Relaxed structures from a DFT study of these cases:
- cleavage on the (210) plane of Cu (Fm-3m)
- the (210) surface of Cu (Fm-3m); cut between atomic planes 0.80 Å apart

They can include metastable forms, forms that only their symmetry keeps from distorting, and reference structures, such as a clean host or a free molecule. Many lattices were held, and may come from another functional. Learned potentials proposed many of the starting structures, and made any amorphous part.

A slab (20 Cu atoms), relaxed in r2SCAN with the first 6 atoms held:
20
Lattice="3.5733 0 0 1.7867 3.9951 0 0 0 27.7" pbc="T T F"
Cu 1.786 0.799 11.844
Cu 3.573 2.397 12.643
Cu 0 0 13.442
Cu 1.786 1.598 14.241
Cu 3.573 3.196 15.04
Cu 3.573 0.799 15.839
Cu 1.789 1.62 6.385
Cu 3.576 3.199 7.063
Cu 3.575 0.784 7.807
Cu 1.788 2.412 8.659
Cu 1.787 0.011 9.455
Cu 3.574 1.597 10.243
Cu 1.787 3.193 11.042
Cu 1.786 2.4 16.64
Cu 1.786 0.001 17.44
Cu 3.572 1.587 18.227
Cu 1.785 3.181 19.024
Cu 1.785 0.814 19.876
Cu 3.57 2.394 20.619
Cu 1.784 3.973 21.298
